Relaxed surfaces of Ru3B2 (P63/mmc)

Miller indices refer to the conventional cell with roughly a = 2.8 Å, c = 15.5 Å. A slab's termination, or an adsorbate's site, needn't be the most stable one. Unless it was free, the lattice is the bulk crystal's, which may come from another functional.

A (0001) slab (4 B and 6 Ru atoms), relaxed in r2SCAN:
10
Lattice="2.8315 0 0 -1.4157 2.4521 0 0 0 27.8418" pbc="T T F"
Ru 1.416 0.817 7.261
B 0 1.635 8.539
Ru 1.416 0.817 10.05
B 0 1.635 11.474
Ru 1.416 0.817 12.863
Ru 0 1.635 14.979
B 1.416 0.817 16.367
Ru 0 1.635 17.792
B 1.416 0.817 19.303
Ru 0 1.635 20.581

A (10-10) slab (20 B and 30 Ru atoms), relaxed in r2SCAN:
50
Lattice="2.8315 0 0 0 15.5548 0 0 0 25.046" pbc="T T F"
Ru 1.416 1.038 7.343
Ru 1.416 3.889 7.281
Ru 1.416 6.739 7.343
B 1.416 10.189 7.363
B 1.416 13.143 7.363
B 0 2.448 7.929
B 0 5.33 7.929
Ru 0 11.666 7.978
Ru 0 8.885 8.059
Ru 0 14.447 8.059
Ru 0 1.059 9.655
Ru 0 3.889 9.651
Ru 0 6.718 9.655
B 0 10.233 9.67
B 0 13.099 9.67
B 1.416 2.44 10.465
B 1.416 5.337 10.465
Ru 1.416 8.847 10.496
Ru 1.416 11.666 10.487
Ru 1.416 14.485 10.496
Ru 1.416 1.067 12.111
Ru 1.416 3.889 12.1
Ru 1.416 6.71 12.111
B 1.416 10.219 12.13
B 1.416 13.113 12.13
B 0 2.442 12.916
B 0 5.336 12.916
Ru 0 8.845 12.935
Ru 0 11.666 12.946
Ru 0 14.488 12.935
Ru 0 1.069 14.55
Ru 0 6.708 14.55
Ru 0 3.889 14.559
B 0 10.218 14.581
B 0 13.115 14.581
B 1.416 2.456 15.376
B 1.416 5.321 15.376
Ru 1.416 8.837 15.391
Ru 1.416 11.666 15.395
Ru 1.416 14.496 15.391
Ru 1.416 1.108 16.987
Ru 1.416 6.669 16.987
Ru 1.416 3.889 17.068
B 1.416 10.225 17.117
B 1.416 13.107 17.117
B 0 2.412 17.683
B 0 5.366 17.683
Ru 0 8.815 17.703
Ru 0 14.517 17.703
Ru 0 11.666 17.765

A (10-11) slab (20 B and 30 Ru atoms), relaxed in r2SCAN:
50
Lattice="2.8315 0 0 1.4157 15.7469 0 0 0 26.5793" pbc="T T F"
B 1.416 9.809 7.53
B 1.416 12.836 7.818
Ru 2.831 8.437 7.937
Ru 2.831 11.286 8.211
Ru 2.831 0.489 8.326
Ru 2.831 3.323 8.691
Ru 2.831 14.011 8.716
B 1.416 1.791 9.123
Ru 2.831 6.117 9.171
B 1.416 4.628 9.547
B 2.831 9.571 9.637
B 2.831 12.402 10.086
Ru 1.416 8.09 10.297
Ru 1.416 0.151 10.618
Ru 1.416 10.874 10.686
Ru 1.416 2.949 11.041
Ru 1.416 13.662 11.122
Ru 1.416 5.732 11.488
B 2.831 1.392 11.626
B 2.831 4.25 12.065
B 1.416 9.201 12.098
B 1.416 12.059 12.526
Ru 2.831 7.714 12.675
Ru 1.416 15.524 13.044
Ru 2.831 10.507 13.119
Ru 2.831 2.567 13.461
Ru 2.831 13.297 13.535
Ru 2.831 5.36 13.904
B 1.416 1.015 14.054
B 1.416 3.873 14.482
B 2.831 8.824 14.514
B 2.831 11.682 14.953
Ru 1.416 7.342 15.092
Ru 1.416 10.125 15.538
Ru 2.831 15.158 15.458
Ru 1.416 2.2 15.893
Ru 1.416 12.923 15.961
Ru 1.416 4.984 16.283
B 2.831 0.672 16.494
B 2.831 3.503 16.943
B 1.416 8.446 17.033
Ru 2.831 6.957 17.409
B 1.416 11.283 17.456
Ru 2.831 9.751 17.889
Ru 1.416 14.81 17.863
Ru 2.831 12.585 18.253
Ru 2.831 1.788 18.368
Ru 2.831 4.637 18.643
B 1.416 0.238 18.762
B 1.416 3.265 19.049

A (20-21) slab (36 B and 54 Ru atoms), relaxed in r2SCAN:
90
Lattice="2.8315 0 0 1.4157 31.2061 0 0 0 25.8523" pbc="T T F"
B 1.416 9.984 7.541
B 1.416 13.025 7.6
Ru 1.416 16.456 7.835
Ru 1.416 19.308 7.992
Ru 2.831 8.649 8.054
Ru 2.831 11.511 8.108
Ru 1.416 22.155 8.275
Ru 2.831 14.27 8.399
B 2.831 17.817 8.529
B 1.416 25.594 8.593
B 2.831 20.699 8.747
B 1.416 28.541 8.822
Ru 2.831 0.764 9.054
Ru 2.831 3.619 9.218
Ru 2.831 24.237 9.173
Ru 2.831 27.017 9.317
Ru 2.831 6.44 9.472
Ru 2.831 29.783 9.614
B 2.831 9.912 9.661
B 1.416 2.121 9.757
B 2.831 12.773 9.89
B 1.416 4.988 9.968
Ru 2.831 16.302 10.148
Ru 1.416 8.488 10.438
Ru 2.831 19.125 10.351
Ru 1.416 11.295 10.606
Ru 2.831 21.95 10.577
Ru 1.416 14.111 10.823
B 2.831 25.454 10.892
B 1.416 17.616 11.057
B 2.831 28.305 11.12
B 1.416 20.505 11.272
Ru 1.416 0.602 11.372
Ru 1.416 3.426 11.583
Ru 1.416 24.006 11.599
Ru 1.416 6.232 11.822
Ru 1.416 26.814 11.829
Ru 1.416 29.622 12.049
B 1.416 9.738 12.146
B 2.831 1.919 12.276
B 1.416 12.62 12.347
B 2.831 4.802 12.506
Ru 1.416 16.117 12.595
Ru 2.831 8.3 12.839
Ru 1.416 18.931 12.793
Ru 1.416 21.75 13.013
Ru 2.831 11.119 13.06
Ru 2.831 13.933 13.257
B 1.416 25.248 13.347
B 2.831 17.43 13.506
B 1.416 28.131 13.576
B 2.831 20.312 13.706
Ru 2.831 0.428 13.804
Ru 2.831 3.236 14.023
Ru 2.831 23.818 14.03
Ru 2.831 6.044 14.253
Ru 2.831 26.624 14.269
Ru 2.831 29.448 14.48
B 2.831 9.545 14.58
B 1.416 1.745 14.732
B 2.831 12.434 14.795
B 1.416 4.596 14.96
Ru 2.831 15.939 15.029
Ru 2.831 18.755 15.246
Ru 1.416 8.1 15.276
Ru 2.831 21.562 15.414
Ru 1.416 10.926 15.501
Ru 1.416 13.748 15.705
B 2.831 25.062 15.884
B 1.416 17.277 15.962
B 2.831 27.929 16.095
Ru 1.416 0.267 16.238
B 1.416 20.138 16.191
Ru 1.416 23.61 16.38
Ru 1.416 3.033 16.536
Ru 1.416 26.431 16.634
Ru 1.416 5.813 16.679
Ru 1.416 29.286 16.798
B 2.831 1.509 17.03
B 1.416 9.351 17.106
B 2.831 4.456 17.26
B 1.416 12.233 17.323
Ru 1.416 15.78 17.453
Ru 2.831 7.895 17.578
Ru 1.416 18.539 17.744
Ru 1.416 21.401 17.798
Ru 2.831 10.742 17.86
Ru 2.831 13.594 18.017
B 2.831 17.025 18.253
B 2.831 20.066 18.311
